Relaxed structures from a DFT study of the I2 stacking fault on (0001) in a random wurtzite Ga0.917Sc0.083N alloy

They can include metastable forms and reference structures, such as a clean host or a free molecule. Learned potentials proposed many of the starting structures, and made any amorphous part.

The alloy (Ga66N72Sc6), relaxed in r2SCAN:
144
Lattice="9.6376 -5.5643 0 0 11.1285 0 0 1.8548 15.6219" pbc="T T T"
Ga 6.43 -1.857 0.314
Ga 1.618 0.948 0.321
Ga 4.795 0.91 0.328
Ga 8.054 0.872 0.308
Ga 0.002 3.7 0.318
Ga 3.215 3.715 0.313
Ga 6.397 3.764 0.298
Ga 1.632 6.459 0.333
Ga 4.818 6.507 0.321
Ga 8.007 6.53 0.31
Sc 0.001 9.3 0.306
Ga 3.236 9.277 0.31
N 8.144 0.851 2.246
N 6.426 3.848 2.238
N 6.436 -1.86 2.268
N 1.573 0.916 2.279
N 4.719 0.868 2.287
N 0.018 3.691 2.276
N 3.217 3.719 2.271
N 1.638 6.476 2.285
N 4.816 6.519 2.277
N 8.033 6.522 2.268
N 3.186 9.252 2.274
N 9.635 3.712 2.381
Sc 6.456 1.874 2.834
Ga 9.628 -3.708 2.918
Ga 4.803 -0.983 2.895
Ga 8.055 -0.96 2.919
Ga 3.157 1.867 2.898
Ga 1.61 4.631 2.922
Ga 4.808 4.674 2.915
Ga 8.032 4.688 2.935
Ga 0.041 7.394 2.927
Ga 3.214 7.412 2.922
Ga 6.426 7.422 2.92
Ga 1.612 10.205 2.96
N 4.831 -1.046 4.832
N 3.113 1.922 4.838
N 9.602 -3.7 4.872
N 8.024 -0.932 4.877
N 6.515 1.903 4.896
N 1.587 4.647 4.881
N 4.817 4.632 4.877
N 8.032 4.664 4.885
N 0.021 7.403 4.882
N 3.21 7.383 4.876
N 6.43 7.395 4.878
N 1.616 10.21 4.934
Ga 6.436 -1.892 5.518
Ga 9.626 -1.852 5.512
Sc 4.804 0.918 5.487
Ga 8.062 0.922 5.531
Ga 1.569 0.976 5.513
Ga 3.19 3.737 5.517
Ga 6.444 3.733 5.525
Ga 9.612 3.692 5.496
Ga 1.608 6.485 5.527
Ga 4.825 6.481 5.518
Ga 8.027 6.494 5.535
Ga 3.236 9.225 5.5
N 9.543 3.65 7.446
N 3.314 9.226 7.434
N 6.441 -1.869 7.482
N 9.615 -1.838 7.463
N 8.023 0.906 7.49
N 1.599 1.052 7.457
N 3.216 3.735 7.483
N 6.422 3.701 7.478
N 1.61 6.494 7.486
N 4.841 6.469 7.476
N 8.033 6.487 7.493
N 4.805 0.925 7.56
Ga 9.618 -3.672 8.119
Ga 4.849 -0.941 8.138
Ga 8.024 -0.931 8.123
Ga 6.426 1.85 8.123
Ga 9.62 1.831 8.122
Ga 3.212 1.895 8.146
Ga 1.581 4.632 8.1
Ga 4.839 4.623 8.11
Ga 8.01 4.627 8.126
Ga 3.244 7.409 8.088
Ga 6.428 7.41 8.126
Sc 1.608 10.207 8.07
N 1.514 4.595 10.047
N 3.232 7.506 10.029
N 9.617 -3.702 10.078
N 4.821 -0.92 10.096
N 8.007 -0.926 10.083
N 6.428 1.837 10.08
N 3.203 1.866 10.108
N 4.907 4.581 10.06
N 8.054 4.632 10.097
N 0.001 7.421 10.091
N 6.426 7.411 10.09
N 1.597 10.223 10.162
Ga 8.021 -2.771 10.723
Ga 3.218 0.006 10.747
Ga 6.418 -0.001 10.729
Ga 9.605 -0.005 10.723
Ga 1.579 2.776 10.725
Ga 4.837 2.758 10.736
Ga 8.011 2.768 10.714
Sc 3.213 5.558 10.721
Ga 6.452 5.551 10.731
Ga 9.633 5.598 10.745
Ga 1.627 8.353 10.712
Ga 4.833 8.365 10.724
N 8.023 -2.745 12.677
N 3.226 -0.004 12.702
N 6.407 -0.015 12.687
N 7.929 2.724 12.666
N 1.611 2.813 12.684
N 4.802 2.772 12.707
N -0.001 5.567 12.69
N 6.421 5.556 12.698
N 9.633 5.678 12.708
N 1.715 8.27 12.657
N 4.842 8.337 12.687
N 3.23 5.542 12.788
Ga 6.421 -1.85 13.334
Ga 9.636 -1.849 13.332
Ga 4.823 0.922 13.344
Ga 8.006 0.895 13.324
Ga 1.641 0.973 13.321
Ga 8 6.546 13.318
Sc 0.01 9.246 13.285
Ga 3.246 9.26 13.33
Ga 3.214 3.698 13.367
Ga 6.395 3.7 13.356
Ga 1.622 6.462 13.359
Ga 4.824 6.497 13.354
N 6.408 -1.836 15.291
N 4.84 0.926 15.302
N 8.03 0.893 15.281
N 1.707 0.99 15.264
N 0 3.708 15.292
N 3.22 3.719 15.32
N 6.426 3.714 15.35
N 1.605 6.473 15.312
N 4.795 6.516 15.301
N 7.941 6.569 15.255
N 0.018 9.186 15.329
N 3.213 9.276 15.293

The alloy (Ga66N72Sc6), relaxed in r2SCAN:
144
Lattice="9.6376 -5.5643 0 0 11.1285 0 1.6063 -0.9274 15.6209" pbc="T T T"
Ga 8.008 -4.6 0.309
Ga 3.236 -1.852 0.31
Ga 6.428 -1.857 0.316
Ga 9.64 -1.863 0.316
Ga 1.619 0.948 0.323
Ga 4.795 0.908 0.329
Ga 8.051 0.87 0.312
Ga 3.216 3.717 0.313
Sc 9.64 3.733 0.307
Ga 6.398 3.764 0.297
Ga 1.632 6.458 0.333
Ga 4.817 6.506 0.321
N 8.142 0.851 2.25
N 6.426 3.848 2.238
N 8.032 -4.607 2.267
N 6.435 -1.858 2.27
N 9.657 -1.871 2.274
N 1.573 0.915 2.282
N 4.72 0.867 2.288
N 3.217 3.721 2.271
N 1.639 6.476 2.284
N 4.815 6.52 2.277
N 3.186 9.252 2.273
N 9.635 3.712 2.383
Sc 6.455 1.875 2.838
Ga 6.426 -3.706 2.917
Ga 9.626 -3.705 2.915
Ga 4.801 -0.983 2.9
Ga 8.056 -0.961 2.92
Ga 9.68 1.83 2.926
Ga 3.158 1.867 2.898
Ga 1.609 4.632 2.922
Ga 4.808 4.675 2.915
Ga 8.031 4.689 2.936
Ga 3.213 7.413 2.921
Ga 1.613 -0.926 2.962
N 4.827 -1.045 4.838
N 3.115 1.921 4.837
N 9.598 -3.695 4.869
N 1.617 -0.924 4.939
N 8.028 -0.935 4.878
N 9.663 1.838 4.881
N 6.516 1.903 4.901
N 1.587 4.65 4.88
N 4.816 4.637 4.877
N 8.029 4.664 4.887
N 3.206 7.387 4.874
N 6.43 7.398 4.874
Ga 8.026 -4.632 5.534
Ga 6.437 -1.89 5.516
Ga 9.633 -1.851 5.522
Sc 4.805 0.919 5.494
Ga 8.068 0.92 5.524
Ga 1.563 0.975 5.499
Ga 3.188 3.739 5.513
Ga 6.439 3.735 5.531
Ga 9.608 3.69 5.495
Ga 1.61 6.486 5.532
Ga 4.821 6.491 5.511
Ga 3.236 9.22 5.515
N 1.584 1.048 7.434
N 9.532 3.644 7.445
N 3.314 -1.913 7.458
N 6.443 -1.862 7.477
N 9.634 -1.833 7.48
N 8.04 0.9 7.478
N 3.216 3.736 7.477
N 6.407 3.705 7.488
N 1.614 6.495 7.492
N 4.834 6.494 7.462
N 8.029 6.49 7.492
N 4.811 0.927 7.57
Ga 6.424 -3.709 8.12
Ga 9.618 -3.674 8.122
Sc 1.6 -0.924 8.053
Ga 4.851 -0.942 8.148
Ga 8.029 -0.935 8.117
Ga 6.453 1.842 8.117
Ga 9.626 1.829 8.126
Ga 3.19 1.886 8.12
Ga 1.605 4.641 8.123
Ga 8.002 4.628 8.125
Ga 4.823 4.659 8.092
Ga 3.237 7.397 8.125
N 4.836 4.725 10.031
N 6.423 -3.698 10.08
N 9.611 -3.704 10.083
N 8.026 -0.952 10.071
N 4.819 -0.932 10.109
N 3.117 1.82 10.065
N 6.528 1.801 10.067
N 9.666 1.845 10.097
N 1.604 4.638 10.089
N 8.035 4.631 10.091
N 3.208 7.432 10.093
N 1.592 10.204 10.137
Ga 9.63 -5.551 10.735
Ga 8.018 -2.786 10.727
Ga 3.197 -0.006 10.737
Ga 6.444 -0.023 10.736
Ga 9.611 -0.019 10.71
Ga 1.569 2.781 10.73
Sc 4.828 2.777 10.719
Ga 8.068 2.771 10.733
Ga 3.23 5.571 10.698
Ga 6.438 5.587 10.718
Ga 4.82 8.342 10.733
Ga 1.612 8.366 10.743
N 3.317 5.495 12.645
N 9.628 -5.525 12.687
N 8.007 -2.799 12.685
N 9.527 -0.063 12.661
N 3.224 0.033 12.694
N 6.406 -0.009 12.707
N 1.601 2.788 12.694
N 8.032 2.776 12.701
N 6.447 5.558 12.682
N 4.824 8.337 12.69
N 1.611 8.443 12.71
N 4.838 2.763 12.787
Ga 8.025 -4.633 13.337
Ga 6.423 -1.862 13.338
Ga 9.606 -1.889 13.325
Ga 3.248 -1.811 13.322
Ga 1.607 0.934 13.333
Ga 9.614 3.761 13.316
Sc 1.609 6.452 13.289
Ga 4.85 6.477 13.326
Ga 4.823 0.92 13.371
Ga 7.999 0.918 13.356
Ga 3.228 3.684 13.352
Ga 6.434 3.718 13.352
N 8.013 -4.618 15.293
N 6.444 -1.858 15.298
N 9.634 -1.89 15.281
N 3.314 -1.793 15.264
N 1.608 0.925 15.294
N 4.828 0.938 15.323
N 8.033 0.93 15.349
N 3.212 3.692 15.307
N 6.403 3.735 15.299
N 9.552 3.784 15.254
N 1.623 6.4 15.333
N 4.819 6.493 15.29

The alloy (Ga66N72Sc6), relaxed in r2SCAN:
144
Lattice="9.6376 -5.5643 0 0 11.1285 0 -1.6063 -0.9274 15.6215" pbc="T T T"
Ga 8.008 -4.6 0.311
Ga 3.235 -1.853 0.31
Ga 6.429 -1.858 0.315
Ga 1.617 0.947 0.323
Ga 4.794 0.908 0.33
Ga 8.054 0.87 0.31
Ga 0.001 3.701 0.319
Ga 3.214 3.716 0.312
Ga 6.399 3.765 0.296
Ga 1.631 6.459 0.334
Ga 4.818 6.505 0.32
Sc 0.003 9.299 0.31
N 8.144 0.85 2.247
N 6.426 3.85 2.236
N 8.032 -4.607 2.27
N 3.185 -1.876 2.273
N 6.436 -1.859 2.269
N 1.572 0.915 2.281
N 4.72 0.867 2.29
N 0.019 3.692 2.277
N 3.217 3.72 2.27
N 1.637 6.476 2.286
N 4.815 6.519 2.275
N -0.003 9.277 2.384
Sc 6.457 1.876 2.832
Ga 6.423 -3.707 2.918
Ga 4.802 -0.985 2.898
Ga 8.056 -0.96 2.922
Ga -0.01 1.858 2.919
Ga 3.156 1.867 2.898
Ga 1.609 4.631 2.923
Ga 4.808 4.675 2.914
Ga 8.03 4.687 2.936
Ga 0.04 7.395 2.927
Ga 3.215 7.412 2.92
Ga 1.613 -0.924 2.963
N 4.829 -1.051 4.836
N 3.113 1.921 4.837
N 6.424 -3.732 4.875
N 1.618 -0.92 4.939
N 8.027 -0.931 4.881
N -0.036 1.867 4.874
N 6.518 1.907 4.895
N 4.816 4.635 4.875
N 1.588 4.65 4.882
N 8.026 4.662 4.885
N 0.018 7.406 4.88
N 3.211 7.385 4.872
Ga 8.021 -4.633 5.523
Ga 3.235 -1.911 5.511
Ga 6.439 -1.892 5.517
Sc 4.809 0.916 5.477
Ga 8.062 0.924 5.534
Ga 1.569 0.976 5.513
Ga -0.007 3.715 5.521
Ga 3.192 3.737 5.513
Ga 6.435 3.734 5.535
Ga 1.608 6.493 5.519
Ga 4.82 6.482 5.522
Ga -0.029 9.258 5.495
N -0.104 9.221 7.444
N 8.019 -4.641 7.472
N 3.313 -1.918 7.451
N 6.451 -1.868 7.48
N 4.832 0.912 7.545
N 8.028 0.908 7.494
N 1.602 1.051 7.458
N -0.004 3.733 7.479
N 3.221 3.727 7.475
N 6.402 3.705 7.494
N 1.607 6.513 7.47
N 4.831 6.471 7.483
Ga 6.421 -3.715 8.121
Ga 4.852 -0.951 8.131
Sc 1.606 -0.926 8.068
Ga 8.032 -0.93 8.127
Ga -0.036 1.882 8.103
Ga 3.239 1.877 8.124
Ga 6.435 1.852 8.137
Ga 4.817 4.633 8.129
Ga 7.997 4.634 8.114
Ga 1.612 4.663 8.087
Ga -0.018 7.404 8.121
Ga 3.234 7.393 8.121
N 1.624 4.728 10.026
N 6.4 -3.71 10.08
N 4.817 -0.956 10.085
N 8.029 -0.926 10.093
N -0.095 1.817 10.051
N 3.296 1.806 10.075
N 6.455 1.851 10.106
N 4.82 4.628 10.093
N 8.016 4.642 10.074
N -0.005 7.438 10.09
N 3.214 7.427 10.082
N 1.603 -0.923 10.158
Ga 4.809 -2.791 10.731
Ga 7.995 -2.785 10.725
Ga -0.026 -0.005 10.735
Ga 6.401 -0.015 10.715
Sc 1.602 2.785 10.725
Ga 4.85 2.769 10.735
Ga 8.038 2.812 10.727
Ga 0.018 5.576 10.695
Ga 3.226 5.584 10.72
Ga 6.419 5.573 10.72
Ga 1.61 8.343 10.742
Ga 3.233 -0.022 10.752
N 0.105 5.497 12.644
N 4.798 -2.801 12.688
N 8.028 -2.777 12.691
N 6.32 -0.06 12.667
N 0.001 0.036 12.693
N 3.2 -0.007 12.72
N 4.82 2.774 12.702
N 8.039 2.891 12.693
N 3.236 5.555 12.684
N 6.42 5.6 12.676
N 1.614 8.331 12.698
N 1.622 2.763 12.791
Ga 8.029 -4.629 13.336
Ga 3.213 -1.864 13.341
Ga 6.396 -1.888 13.325
Sc 8.038 0.899 13.284
Ga 6.403 3.761 13.312
Ga 1.639 6.474 13.33
Ga 4.816 6.492 13.334
Ga 0.037 9.32 13.319
Ga 1.607 0.918 13.37
Ga 4.791 0.919 13.364
Ga 0.013 3.686 13.354
Ga 3.221 3.715 13.353
N 8.031 -4.638 15.295
N 3.232 -1.859 15.301
N 6.422 -1.89 15.281
N 0.101 -1.793 15.263
N 8.049 0.839 15.329
N 1.613 0.937 15.323
N -0.003 3.693 15.309
N 3.189 3.733 15.3
N 6.34 3.785 15.251
N 1.606 6.491 15.293
N 4.802 6.508 15.291
N 4.821 0.931 15.355

The alloy (Ga66N72Sc6), relaxed in r2SCAN:
144
Lattice="9.6376 -5.5643 0 0 11.1285 0 1.6063 0.9274 15.621" pbc="T T T"
Ga 6.431 -1.859 0.307
Ga 9.646 -1.863 0.317
Ga 1.622 0.945 0.315
Ga 4.795 0.908 0.331
Ga 8.057 0.871 0.308
Ga 3.215 3.715 0.313
Sc 9.638 3.734 0.343
Ga 6.393 3.764 0.29
Ga 1.632 6.462 0.334
Ga 4.815 6.501 0.314
Ga 8.004 6.519 0.312
Ga 3.233 9.279 0.309
N 8.145 0.851 2.245
N 6.423 3.852 2.233
N 6.436 -1.859 2.262
N 9.66 -1.871 2.275
N 1.577 0.914 2.277
N 4.718 0.866 2.291
N 3.218 3.719 2.27
N 1.638 6.475 2.287
N 4.815 6.517 2.272
N 8.031 6.518 2.269
N 3.185 9.252 2.272
N 9.634 3.713 2.406
Sc 6.457 1.876 2.827
Ga 9.629 -3.708 2.91
Ga 4.802 -0.986 2.896
Ga 8.056 -0.96 2.915
Ga 9.679 1.826 2.933
Ga 3.157 1.868 2.901
Ga 1.612 4.631 2.926
Ga 4.806 4.674 2.916
Ga 8.025 4.689 2.942
Ga 3.215 7.413 2.918
Ga 6.424 7.421 2.914
Ga 1.617 10.206 2.968
N 4.829 -1.05 4.834
N 3.113 1.924 4.843
N 9.601 -3.699 4.865
N 8.026 -0.931 4.872
N 9.658 1.838 4.885
N 6.518 1.906 4.889
N 1.59 4.648 4.887
N 4.813 4.635 4.879
N 8.027 4.666 4.89
N 3.209 7.386 4.872
N 6.429 7.396 4.872
N 1.62 10.207 4.94
Ga 6.441 -1.891 5.511
Ga 9.626 -1.853 5.512
Sc 4.809 0.917 5.478
Ga 8.061 0.923 5.531
Ga 1.565 0.973 5.506
Ga 3.191 3.738 5.529
Ga 6.438 3.733 5.527
Ga 9.61 3.693 5.494
Ga 1.609 6.49 5.526
Ga 4.823 6.488 5.515
Ga 8.026 6.499 5.531
Ga 3.237 9.219 5.514
N 1.592 1.043 7.444
N 9.536 3.653 7.442
N 6.453 -1.864 7.47
N 9.616 -1.839 7.464
N 4.824 0.919 7.548
N 8.022 0.908 7.49
N 3.218 3.733 7.51
N 6.41 3.706 7.479
N 1.607 6.506 7.481
N 4.838 6.486 7.469
N 8.032 6.495 7.487
N 3.317 9.212 7.456
Ga 9.624 -3.674 8.121
Ga 4.863 -0.948 8.128
Ga 8.028 -0.927 8.129
Ga 9.613 1.838 8.122
Ga 3.214 1.86 8.121
Ga 6.432 1.859 8.131
Ga 1.573 4.65 8.091
Ga 8.001 4.634 8.113
Ga 4.844 4.654 8.115
Ga 3.239 7.391 8.12
Ga 6.429 7.422 8.12
Sc 1.605 10.198 8.072
N 1.5 4.671 10.024
N 9.636 -3.71 10.082
N 4.843 -0.947 10.077
N 8.013 -0.918 10.091
N 3.206 1.741 10.063
N 6.436 1.868 10.092
N 9.621 1.869 10.086
N 4.913 4.694 10.06
N 8.035 4.652 10.068
N 3.212 7.411 10.083
N 6.431 7.441 10.077
N 1.596 10.171 10.155
Ga 6.432 -1.853 10.733
Ga 9.604 -1.856 10.719
Ga 1.591 0.898 10.739
Ga 4.841 0.903 10.703
Ga 8.031 0.933 10.734
Sc 3.206 3.709 10.685
Ga 6.454 3.721 10.731
Ga 9.604 3.716 10.729
Ga 1.583 6.483 10.685
Ga 4.838 6.518 10.723
Ga 8.022 6.5 10.705
Ga 3.241 9.277 10.717
N 1.609 6.369 12.633
N 9.632 -1.886 12.682
N 6.446 -1.845 12.692
N 1.604 0.926 12.699
N 4.855 0.949 12.666
N 8.041 0.933 12.702
N 6.412 3.717 12.7
N 9.534 3.756 12.681
N 4.81 6.501 12.686
N 8 6.513 12.661
N 3.314 9.327 12.663
N 3.218 3.683 12.766
Ga 8.027 -2.784 13.326
Ga 3.257 0.035 13.304
Ga 6.435 0.004 13.329
Ga 9.635 -0.043 13.313
Ga 4.828 2.778 13.35
Ga 3.221 5.536 13.34
Ga 6.413 5.575 13.317
Ga 9.594 5.599 13.304
Sc 1.612 8.326 13.281
Ga 4.852 8.358 13.332
Ga 1.601 2.772 13.353
Ga 7.999 2.787 13.361
N 9.556 5.627 15.248
N 8.014 -2.77 15.286
N 6.443 -0.002 15.292
N 9.642 -0.035 15.274
N 3.302 0.054 15.255
N 1.6 2.776 15.309
N 4.834 2.793 15.309
N 3.218 5.553 15.3
N 6.395 5.584 15.274
N 1.625 8.268 15.333
N 4.821 8.35 15.295
N 8.031 2.782 15.355

The alloy (Ga66N72Sc6), relaxed in r2SCAN:
144
Lattice="9.6376 -5.5643 0 0 11.1285 0 -1.6063 0.9274 15.6214" pbc="T T T"
Ga 8.009 -4.607 0.304
Ga 6.43 -1.856 0.308
Ga 3.231 -1.849 0.308
Ga 1.616 0.942 0.321
Ga 4.791 0.912 0.326
Ga 8.059 0.867 0.317
Ga 0.01 3.698 0.311
Ga 3.215 3.717 0.316
Ga 6.395 3.768 0.291
Ga 1.633 6.455 0.327
Ga 4.815 6.51 0.321
Sc -0.002 9.293 0.345
N 6.424 3.853 2.234
N 8.033 -4.609 2.263
N 6.436 -1.858 2.263
N 8.145 0.849 2.252
N 1.574 0.913 2.282
N 4.716 0.868 2.286
N 0.022 3.692 2.271
N 3.217 3.72 2.271
N 1.638 6.473 2.281
N 4.814 6.52 2.277
N 3.183 9.253 2.272
N -0.004 9.276 2.408
Sc 6.455 1.876 2.826
Ga 6.426 -3.706 2.913
Ga 4.802 -0.984 2.893
Ga 8.057 -0.963 2.917
Ga -0.01 1.856 2.912
Ga 3.156 1.868 2.9
Ga 1.61 4.63 2.924
Ga 4.806 4.675 2.917
Ga 8.025 4.691 2.942
Ga 0.042 7.388 2.933
Ga 3.212 7.413 2.917
Ga 1.616 -0.923 2.97
N 4.829 -1.049 4.83
N 3.115 1.925 4.842
N 1.621 -0.922 4.944
N 8.027 -0.934 4.876
N -0.037 1.866 4.866
N 6.517 1.906 4.89
N 1.589 4.649 4.884
N 4.813 4.635 4.881
N 8.027 4.666 4.889
N 0.02 7.401 4.885
N 3.207 7.385 4.87
N 6.431 7.395 4.871
Ga 8.027 -4.631 5.533
Ga 6.438 -1.893 5.51
Sc 4.809 0.916 5.481
Ga 8.06 0.922 5.53
Ga 1.566 0.977 5.505
Ga -0.008 3.711 5.514
Ga 3.188 3.739 5.529
Ga 6.439 3.733 5.528
Ga 1.609 6.489 5.527
Ga 4.823 6.489 5.512
Ga 3.24 9.218 5.512
Ga -0.029 9.256 5.493
N 1.596 1.051 7.442
N -0.104 9.214 7.44
N 8.037 -4.638 7.491
N 3.322 -1.919 7.452
N 6.446 -1.869 7.47
N 8.021 0.904 7.491
N -0.013 3.726 7.467
N 3.213 3.736 7.509
N 6.412 3.705 7.482
N 1.607 6.506 7.481
N 4.837 6.489 7.465
N 4.823 0.913 7.552
Sc 1.61 -0.927 8.048
Ga 6.431 -3.712 8.12
Ga 4.859 -0.952 8.143
Ga 8.026 -0.939 8.114
Ga -0.01 1.89 8.123
Ga 3.218 1.866 8.123
Ga 6.429 1.855 8.132
Ga 8.006 4.63 8.121
Ga 1.575 4.658 8.11
Ga 4.839 4.657 8.101
Ga -0.025 7.401 8.119
Ga 3.237 7.393 8.12
N 4.902 4.704 10.036
N 6.44 -3.703 10.078
N 4.835 -0.954 10.102
N 1.62 -0.936 10.122
N 8.01 -0.949 10.065
N 3.218 1.76 10.065
N 0.006 1.855 10.084
N 6.431 1.861 10.095
N 8.049 4.639 10.085
N 1.502 4.695 10.053
N -0.021 7.436 10.081
N 3.207 7.418 10.08
Ga 8.037 -4.638 10.716
Ga 3.22 -1.859 10.737
Ga 6.43 -1.871 10.731
Ga 1.606 0.909 10.73
Ga 4.834 0.901 10.721
Ga 8.029 0.893 10.694
Ga -0.032 3.709 10.723
Sc 3.209 3.723 10.698
Ga 6.432 3.729 10.707
Ga 1.578 6.521 10.716
Ga 4.832 6.522 10.71
Ga 0.018 9.286 10.718
N 8.032 0.796 12.636
N 6.422 -1.89 12.689
N 3.232 -1.846 12.696
N 4.83 0.932 12.698
N 1.634 0.955 12.685
N 0.004 3.681 12.686
N 6.33 3.761 12.664
N 1.593 6.503 12.683
N 4.787 6.518 12.665
N 8.033 6.486 12.679
N 0.081 9.326 12.668
N 3.198 3.721 12.784
Ga 8.033 -2.795 13.33
Ga 0.037 0.032 13.31
Ga 3.221 0.006 13.328
Ga 6.42 -0.046 13.316
Sc 8.029 2.751 13.286
Ga 0.008 5.527 13.319
Ga 3.198 5.587 13.34
Ga 6.386 5.601 13.296
Ga 4.814 8.348 13.332
Ga 1.632 8.36 13.328
Ga 1.602 2.783 13.359
Ga 4.795 2.787 13.373
N 6.347 5.628 15.243
N 4.803 -2.767 15.29
N 8.033 -2.788 15.291
N 3.229 0.001 15.292
N 6.429 -0.036 15.276
N 0.084 0.052 15.26
N 8.049 2.699 15.338
N 1.605 2.795 15.315
N 0.007 5.543 15.284
N 3.183 5.596 15.292
N 1.607 8.351 15.292
N 4.827 2.781 15.366

The alloy (Ga66N72Sc6), relaxed in r2SCAN:
144
Lattice="9.6376 -5.5643 0 0 11.1285 0 0 -1.8548 15.621" pbc="T T T"
Ga 8.007 -4.608 0.305
Ga 6.429 -1.858 0.309
Ga 3.232 -1.844 0.316
Ga 1.621 0.948 0.312
Ga 4.792 0.915 0.322
Ga 8.056 0.87 0.307
Ga 0.004 3.698 0.321
Ga 3.214 3.716 0.314
Ga 6.397 3.762 0.297
Ga 1.632 6.457 0.331
Ga 4.815 6.503 0.314
Sc 0.002 9.295 0.343
N 8.144 0.85 2.245
N 6.424 3.849 2.239
N 8.033 -4.61 2.264
N 3.185 -1.874 2.276
N 6.436 -1.86 2.264
N 1.575 0.915 2.275
N 4.717 0.869 2.284
N 0.02 3.691 2.278
N 3.217 3.719 2.27
N 1.637 6.473 2.285
N 4.815 6.516 2.273
N 9.635 3.711 2.406
Sc 6.455 1.873 2.83
Ga 6.425 -3.708 2.912
Ga 9.628 -3.709 2.913
Ga 4.803 -0.983 2.894
Ga 8.055 -0.961 2.918
Ga 3.157 1.869 2.9
Ga 1.61 4.63 2.926
Ga 4.805 4.674 2.917
Ga 8.027 4.69 2.941
Ga 0.041 7.388 2.933
Ga 3.214 7.412 2.918
Ga 1.616 -0.922 2.967
N 4.831 -1.049 4.832
N 3.114 1.926 4.841
N 6.431 -3.732 4.87
N 9.601 -3.698 4.868
N 1.62 -0.922 4.939
N 8.027 -0.931 4.876
N 6.517 1.905 4.892
N 1.589 4.648 4.888
N 4.812 4.635 4.881
N 8.028 4.665 4.887
N 0.02 7.401 4.885
N 3.209 7.386 4.871
Ga 8.025 -4.632 5.531
Ga 3.238 -1.908 5.511
Ga 6.439 -1.892 5.513
Ga 9.627 -1.852 5.516
Sc 4.807 0.916 5.48
Ga 8.06 0.922 5.532
Ga 1.567 0.973 5.504
Ga 3.189 3.738 5.532
Ga 6.439 3.735 5.526
Ga 9.61 3.692 5.492
Ga 1.609 6.491 5.527
Ga 4.825 6.489 5.512
N 1.596 1.042 7.439
N 9.537 3.65 7.439
N 8.032 -4.639 7.487
N 3.319 -1.914 7.451
N 6.45 -1.866 7.474
N 9.62 -1.837 7.472
N 4.817 0.913 7.549
N 8.02 0.908 7.492
N 3.215 3.735 7.515
N 6.411 3.708 7.478
N 1.609 6.509 7.482
N 4.844 6.489 7.465
Ga 6.435 -3.708 8.126
Ga 9.625 -3.682 8.111
Ga 4.86 -0.951 8.14
Sc 1.607 -0.932 8.067
Ga 8.025 -0.929 8.128
Ga 9.612 1.837 8.122
Ga 3.212 1.86 8.125
Ga 6.422 1.858 8.122
Ga 8.007 4.628 8.119
Ga 1.574 4.66 8.105
Ga 4.844 4.659 8.108
Ga 3.247 7.395 8.112
N 1.498 4.698 10.048
N 4.911 4.705 10.049
N 6.449 -3.69 10.087
N 1.604 -0.959 10.146
N 4.838 -0.951 10.097
N 8.011 -0.921 10.09
N 3.2 1.746 10.069
N 0.002 1.836 10.065
N 6.41 1.87 10.077
N 9.617 1.865 10.086
N 8.05 4.635 10.079
N 3.233 7.422 10.066
Ga 8.037 -4.647 10.715
Ga 3.229 -1.86 10.732
Ga 6.434 -1.855 10.744
Ga 9.604 -1.88 10.693
Ga 1.592 0.89 10.74
Ga 4.826 0.9 10.718
Ga 8.001 0.941 10.71
Sc 3.206 3.72 10.68
Ga 6.445 3.724 10.711
Ga 9.632 3.702 10.742
Ga 1.607 6.533 10.693
Ga 4.849 6.522 10.722
N 9.635 -1.982 12.638
N 1.699 6.554 12.646
N 8.027 -4.671 12.677
N 6.437 -1.851 12.709
N 3.251 -1.835 12.685
N 1.607 0.903 12.701
N 4.807 0.934 12.692
N 7.938 0.976 12.665
N 6.394 3.73 12.666
N 9.632 3.699 12.701
N 4.838 6.507 12.686
N 3.197 3.719 12.76
Ga 9.635 -5.577 13.333
Ga 4.831 -2.777 13.337
Ga 8.027 -2.83 13.318
Ga 3.217 0.003 13.331
Ga 1.606 2.744 13.345
Ga 4.808 2.789 13.334
Ga 7.989 2.814 13.306
Sc 0.007 5.541 13.277
Ga 3.24 5.586 13.341
Ga 6.419 5.564 13.323
Ga 1.648 8.383 13.309
Ga 6.397 0.008 13.353
N 9.636 -5.568 15.294
N 4.836 -2.782 15.298
N 8.034 -2.819 15.277
N 1.694 -2.727 15.259
N 3.22 0.018 15.295
N 6.427 0.002 15.349
N 1.604 2.76 15.303
N 4.796 2.798 15.288
N 7.952 2.843 15.25
N 0.019 5.483 15.33
N 3.213 5.577 15.302
N 6.408 5.578 15.284
